Relaxed structures from a DFT study of Si on Al's site in a stack of amorphous Al2O3 between Ru(0001) electrodes

They can include metastable forms and reference structures, such as a clean host or a free molecule. Learned potentials proposed many of the starting structures, and made any amorphous part.

A periodic cell (Al55O84Ru75Si), relaxed in r2SCAN:
215
Lattice="9.7515 0 0 0.3751 9.7442 0 0.039 -0.5959 27.3026" pbc="T T T"
Ru 3.335 0.418 0.038
Ru 8.571 1.713 0.02
Ru 4.007 2.969 0.03
Ru 9.348 4.273 0.018
Ru 4.768 5.557 0.004
Ru 0.332 6.849 0.039
Ru 2.951 7.566 0.01
Ru 5.95 1.041 0.069
Ru 1.43 2.371 0.05
Ru 2.143 5.006 0.058
Ru 5.52 8.223 0.057
Ru 6.317 5.177 2.038
Ru 4.808 -0.035 2.084
Ru 7.448 0.616 2.08
Ru 0.306 1.257 2.066
Ru 2.936 1.931 2.126
Ru 5.552 2.593 2.088
Ru 8.179 3.218 2.055
Ru 1.033 3.861 2.14
Ru 3.681 4.511 2.106
Ru 8.94 5.821 2.089
Ru 1.804 6.482 2.089
Ru 4.421 7.1 2.087
Ru 7.068 7.766 2.062
Ru 9.694 8.41 2.072
Ru 2.553 9.074 2.061
Ru 3.3 0.408 4.226
Ru 5.946 1.07 4.225
Ru 8.565 1.716 4.217
Ru 4.065 3.011 4.23
Ru 6.692 3.667 4.216
Ru 9.3 4.311 4.238
Ru 2.184 4.955 4.243
Ru 4.827 5.608 4.225
Ru 7.436 6.256 4.244
Ru 0.294 6.908 4.238
Ru 2.94 7.57 4.217
Ru 5.566 8.198 4.221
Ru 8.195 8.855 4.218
Ru 1.063 9.5 4.237
Ru 1.441 2.348 4.253
Ru 4.804 -0.023 6.325
Ru 5.583 2.576 6.349
Ru 7.432 0.638 6.372
Ru 0.3 1.269 6.388
Ru 2.935 1.915 6.4
Ru 8.187 3.222 6.39
Ru 1.045 3.87 6.403
Ru 3.683 4.531 6.372
Ru 6.315 5.166 6.37
Ru 8.945 5.818 6.393
Ru 1.785 6.485 6.362
Ru 4.436 7.108 6.374
Ru 7.056 7.759 6.396
Ru 9.685 8.42 6.364
Ru 2.549 9.078 6.389
Ru 3.315 0.393 8.447
Ru 5.887 1.024 8.405
Ru 8.567 1.648 8.434
Ru 4.055 3.031 8.394
Ru 6.659 3.655 8.424
Ru 2.196 4.987 8.449
Ru 4.802 5.639 8.423
Ru 2.904 7.518 8.418
Ru 5.528 8.21 8.436
Ru 8.213 8.844 8.409
Ru 1.097 9.493 8.427
Ru 1.476 2.32 8.457
Ru 9.308 4.312 8.478
Ru 7.452 6.31 8.505
Ru 0.336 6.881 8.52
O 4.791 -0.044 9.929
O 6.391 3.542 10.317
O 8.706 1.237 10.457
Al 2.859 3.881 10.615
Si 7.761 7.203 10.721
Al 0.51 5.673 10.913
O 9.063 4.228 10.967
O 1.643 2.472 11.05
Al 9.626 2.545 11.22
O 7.365 8.74 11.235
Al 7.297 4.456 11.456
Al 5.271 -0.054 11.64
O 1.985 5.089 11.724
O 6.698 6.181 11.658
O 9.104 6.822 11.823
Al 7.981 0.494 11.939
O 4.083 3.608 11.905
O 6.385 1.181 12.278
O 3.979 1.032 12.463
Al 2.389 1.775 12.493
O 5.015 8.434 12.73
O 9.17 1.833 12.77
Al 5.404 2.643 12.803
O 6.963 3.618 12.95
Al 5.733 6.838 13.041
Al 3.074 4.625 13.138
O 1.672 0.331 13.215
O 9.054 9.149 13.209
O 4.35 5.886 13.427
Al 8.809 7.453 13.569
Al 3.738 9.43 13.684
O 2.44 2.961 13.76
O 9.434 4.334 13.854
Al 9.758 0.572 14.018
O 7.119 7.166 14.188
Al 8.196 3.189 14.257
O 4.981 3.057 14.497
O 2.341 5.307 14.631
O 9.997 6.961 14.781
O 3.437 8.123 14.875
Al 0.629 5.162 14.996
O 8.535 1.54 15.093
O 3.68 0.71 15.202
Al 3.365 2.491 15.231
Al 3.668 6.363 15.157
O 0.587 -0.239 15.546
O 7.39 3.962 15.725
O 5.318 5.925 15.798
Al 5.577 4.105 15.957
Al 6.686 7.278 15.994
Al 1.099 7.797 16.105
O 1.858 2.285 16.387
Al 3.842 9.131 16.355
Al 7.746 0.665 16.48
O 7.971 8.618 16.455
O 3.869 3.639 16.554
O 9.936 4.912 16.632
O 2.587 6.84 16.706
Al 0.912 0.922 16.84
O 6.234 1.363 16.869
O 5.331 8.328 16.872
Al 8.301 4.652 17.119
O 7.554 6.325 17.342
O 2.152 -0.198 17.608
O 9.11 1.153 17.745
O 0.454 7.974 17.744
Al 2.643 3.116 17.768
O 6.021 3.935 17.863
Al 8.505 7.668 18.137
Al 5.623 2.222 18.182
Al 2.961 6.27 18.314
Al 5.635 7.875 18.545
O 3.885 2.004 18.647
O 4.704 6.361 18.602
O 8.635 3.942 18.788
O 2.551 4.654 18.805
O 1.245 2.583 18.988
O 7.212 8.56 19.049
Al 1.533 8.748 18.98
Al 9.24 2.256 19.188
Al 5.549 4.965 19.196
O 6.572 1.66 19.641
O 2.536 7.418 19.573
O 4.89 8.909 19.738
O 9.025 6.784 19.78
Al 1.67 3.892 20.131
O 10.032 9.141 20.149
Al 8.485 5.123 20.203
O 6.727 5.843 20.159
Al 6.102 -0.004 20.29
Al 3.393 1.466 20.253
O 4.979 3.892 20.412
O 2.223 0.149 20.464
Al 3.565 8.223 20.812
O 9.409 1.812 21.019
Al 6.226 2.878 20.95
O 0.515 4.749 21.149
Al 8.874 8.06 21.065
O 2.663 2.861 21.153
O 7.765 3.787 21.169
O 4.778 0.999 21.31
Al 0.7 0.358 21.543
O 7.248 -0.428 21.587
Al 6.278 6.194 21.838
O 4.866 7.291 21.818
Al 8.414 2.599 22.346
O 7.932 6.777 22.29
O 2.578 8.072 22.318
O 6.484 2.363 22.614
O 9.872 8.796 22.585
Al 2.633 2.719 22.884
Al 0.581 4.798 22.935
O 1.633 1.267 23.02
Al 5.002 0.931 23.074
O 5.955 5.055 23.152
Al 7.928 -0.161 23.337
Al 4.108 7.74 23.414
O 4.193 2.434 23.596
O 9.089 3.765 23.554
O 2.125 4.237 23.584
Al 1.431 7.772 23.646
O 3.765 -0.23 23.75
O 8.653 1.394 23.701
O 0.386 6.342 23.725
Al 5.644 3.441 23.887
O 6.27 0.218 23.981
Al 8.445 6.702 24.002
O 2.945 6.762 24.374
O 5.6 7.428 24.403
Al 2.258 0.405 24.461
O 8.258 8.306 24.666
Al 5.923 5.784 24.88
Al 8.544 2.69 24.99
Al 2.866 5.121 25.033
O 1.494 8.943 24.974
O 4.614 4.605 25.121
O 6.798 3.054 25.159
O 7.642 5.715 25.168
Al 6.537 8.735 25.211
O 2.797 1.351 25.833
Ru 1.106 8.875 27.232
Ru 6.719 3.037 27.278
Ru 7.527 5.682 27.297
Ru 8.252 8.292 27.293
